Relaxed surfaces of Fe5Pt (Cmmm)

Miller indices refer to the conventional cell with roughly a = 4.1 Å, b = 8.9 Å, c = 4.1 Å. A slab's termination, or an adsorbate's site, needn't be the most stable one. Unless it was free, the lattice is the bulk crystal's, which may come from another functional.

A (131) slab (25 Fe and 5 Pt atoms, net moment 74.7 μB), relaxed in r2SCAN:
30
Lattice="5.8259 0 0 1.4481 6.2239 0 0 0 22.5851" pbc="T T F"
Fe 4.339 0.027 7.138
Fe 2.88 2.076 7.104
Fe 5.86 2.075 7.125
Fe 1.502 0.019 7.19
Pt 1.452 4.176 7.186
Fe 4.376 4.166 7.229
Fe 2.922 0.027 9.185
Fe 5.829 0.05 9.181
Fe 1.458 2.122 9.219
Pt 4.366 2.132 9.203
Fe 2.911 4.233 9.245
Fe 5.832 4.247 9.26
Pt 1.465 0.089 11.293
Fe 4.378 0.089 11.293
Fe 2.918 2.196 11.33
Fe 5.83 2.186 11.304
Fe 1.46 4.206 11.255
Fe 4.373 4.216 11.281
Fe 1.467 2.169 13.34
Fe 4.372 2.155 13.325
Fe 2.926 0.127 13.404
Fe 5.834 0.151 13.4
Fe 2.92 4.28 13.367
Pt 5.837 4.27 13.382
Fe 1.427 0.159 15.395
Fe 4.416 0.151 15.447
Pt 2.926 2.225 15.399
Fe 5.828 2.236 15.356
Fe 1.497 4.326 15.481
Fe 4.344 4.327 15.46

A (131) slab with O added as an adsorbate (50 Fe, 1 O and 10 Pt atoms, net moment 150.6 μB), relaxed in r2SCAN with the first 36 atoms held:
61
Lattice="-4.3778 6.2239 0 -7.274 -6.2239 0 0 0 22.5851" pbc="T T F"
Fe -7.24 -4.149 5.875
Pt -5.822 -2.047 5.936
Fe -10.149 0.019 5.94
Fe -7.312 0.027 5.888
Fe -4.324 0.019 5.94
Fe -1.486 0.027 5.888
Fe -8.771 2.076 5.854
Fe -5.792 2.075 5.875
Fe -2.945 2.076 5.854
Pt -4.374 4.176 5.936
Fe -8.724 -2.058 5.979
Fe -2.898 -2.058 5.979
Fe -7.271 -6.173 7.931
Fe -8.73 0.027 7.935
Fe -2.904 0.027 7.935
Fe -5.822 0.05 7.931
Pt -8.734 -4.092 7.953
Fe -5.816 -4.102 7.969
Fe -10.189 -1.991 7.995
Fe -7.268 -1.977 8.01
Fe -4.363 -1.991 7.995
Pt -7.286 2.132 7.953
Fe -4.368 2.122 7.969
Fe -5.82 4.247 8.01
Fe -8.727 -2.008 10.031
Fe -5.814 -2.018 10.005
Fe -2.901 -2.008 10.031
Pt -10.187 0.089 10.043
Fe -7.274 0.089 10.043
Pt -4.361 0.089 10.043
Fe -1.448 0.089 10.043
Fe -4.366 4.206 10.005
Fe -7.269 -4.038 10.054
Fe -8.734 2.196 10.08
Fe -5.821 2.186 10.054
Fe -2.908 2.196 10.08
Fe -7.269 -6.068 12.14
Fe -8.727 -4.063 12.069
Fe -5.806 -4.051 12.088
Pt -7.261 -1.954 12.127
Fe -10.175 -1.938 12.118
Fe -4.359 -1.937 12.122
Fe -2.899 0.131 12.145
Fe -7.273 2.149 12.081
Fe -4.36 2.174 12.084
Pt -5.815 4.273 12.127
Fe -8.72 0.124 12.169
Fe -5.826 0.154 12.163
Fe -7.289 -3.964 14.098
Fe -10.252 0.2 14.13
Fe -4.378 0.187 14.12
Pt -8.717 2.25 14.137
Pt -2.906 2.248 14.136
Fe -5.805 2.27 14.142
Fe -2.922 -1.872 14.195
Fe -1.403 0.178 14.193
Fe -4.331 4.351 14.213
Fe -8.814 -1.871 14.291
Fe -5.724 -1.877 14.308
Fe -7.202 0.224 14.313
O -7.279 -1.441 15.303

A (131) slab with O added as an adsorbate (50 Fe, 1 O and 10 Pt atoms, net moment 150.4 μB), relaxed in r2SCAN with the first 36 atoms held:
61
Lattice="-4.3778 6.2239 0 -7.274 -6.2239 0 0 0 22.5851" pbc="T T F"
Fe -7.24 -4.149 5.875
Pt -5.822 -2.047 5.936
Fe -10.149 0.019 5.94
Fe -7.312 0.027 5.888
Fe -4.324 0.019 5.94
Fe -1.486 0.027 5.888
Fe -8.771 2.076 5.854
Fe -5.792 2.075 5.875
Fe -2.945 2.076 5.854
Pt -4.374 4.176 5.936
Fe -8.724 -2.058 5.979
Fe -2.898 -2.058 5.979
Fe -7.271 -6.173 7.931
Fe -8.73 0.027 7.935
Fe -2.904 0.027 7.935
Fe -5.822 0.05 7.931
Pt -8.734 -4.092 7.953
Fe -5.816 -4.102 7.969
Fe -10.189 -1.991 7.995
Fe -7.268 -1.977 8.01
Fe -4.363 -1.991 7.995
Pt -7.286 2.132 7.953
Fe -4.368 2.122 7.969
Fe -5.82 4.247 8.01
Fe -8.727 -2.008 10.031
Fe -5.814 -2.018 10.005
Fe -2.901 -2.008 10.031
Pt -10.187 0.089 10.043
Fe -7.274 0.089 10.043
Pt -4.361 0.089 10.043
Fe -1.448 0.089 10.043
Fe -4.366 4.206 10.005
Fe -7.269 -4.038 10.054
Fe -8.734 2.196 10.08
Fe -5.821 2.186 10.054
Fe -2.908 2.196 10.08
Fe -7.269 -6.08 12.148
Fe -8.735 -4.085 12.066
Fe -5.818 -4.058 12.091
Pt -7.256 -1.965 12.147
Fe -4.367 -1.951 12.13
Fe -10.184 -1.948 12.111
Fe -7.28 2.146 12.069
Fe -4.367 2.159 12.079
Pt -5.814 4.27 12.115
Fe -8.723 0.122 12.156
Fe -5.824 0.141 12.151
Fe -2.918 0.117 12.161
Fe -7.305 -4.033 14.126
Fe -10.231 0.133 14.137
Pt -8.747 2.2 14.134
Fe -5.81 2.225 14.058
Pt -2.903 2.193 14.133
Fe -8.787 -1.93 14.173
Fe -2.913 -1.946 14.178
Fe -4.378 0.129 14.241
Fe -1.43 0.112 14.188
Fe -4.333 4.3 14.223
Fe -7.294 0.124 14.266
Fe -5.845 -2.005 14.379
O -5.826 -0.368 15.354

A (131) slab (50 Fe and 10 Pt atoms, net moment 150.1 μB), relaxed in r2SCAN with the first 36 atoms held:
60
Lattice="-4.3778 6.2239 0 -7.274 -6.2239 0 0 0 22.5851" pbc="T T F"
Fe -7.24 -4.149 5.875
Pt -5.822 -2.047 5.936
Fe -10.149 0.019 5.94
Fe -7.312 0.027 5.888
Fe -4.324 0.019 5.94
Fe -1.486 0.027 5.888
Fe -8.771 2.076 5.854
Fe -5.792 2.075 5.875
Fe -2.945 2.076 5.854
Pt -4.374 4.176 5.936
Fe -8.724 -2.058 5.979
Fe -2.898 -2.058 5.979
Fe -7.271 -6.173 7.931
Fe -8.73 0.027 7.935
Fe -2.904 0.027 7.935
Fe -5.822 0.05 7.931
Pt -8.734 -4.092 7.953
Fe -5.816 -4.102 7.969
Fe -10.189 -1.991 7.995
Fe -7.268 -1.977 8.01
Fe -4.363 -1.991 7.995
Pt -7.286 2.132 7.953
Fe -4.368 2.122 7.969
Fe -5.82 4.247 8.01
Fe -8.727 -2.008 10.031
Fe -5.814 -2.018 10.005
Fe -2.901 -2.008 10.031
Pt -10.187 0.089 10.043
Fe -7.274 0.089 10.043
Pt -4.361 0.089 10.043
Fe -1.448 0.089 10.043
Fe -4.366 4.206 10.005
Fe -7.269 -4.038 10.054
Fe -8.734 2.196 10.08
Fe -5.821 2.186 10.054
Fe -2.908 2.196 10.08
Fe -7.268 -6.071 12.15
Fe -8.727 -4.067 12.074
Fe -5.811 -4.052 12.089
Pt -7.263 -1.951 12.135
Fe -10.18 -1.941 12.117
Fe -4.355 -1.943 12.118
Fe -5.819 0.155 12.15
Fe -7.278 2.157 12.075
Fe -4.359 2.172 12.09
Pt -5.815 4.271 12.134
Fe -8.726 0.13 12.155
Fe -2.899 0.129 12.152
Fe -7.276 -3.984 14.105
Fe -10.228 0.166 14.146
Fe -4.4 0.161 14.142
Pt -8.724 2.229 14.147
Fe -5.821 2.239 14.118
Pt -2.902 2.23 14.148
Fe -8.764 -1.89 14.212
Fe -5.774 -1.896 14.232
Fe -2.931 -1.893 14.208
Fe -7.231 0.155 14.198
Fe -1.411 0.156 14.199
Fe -4.328 4.331 14.229
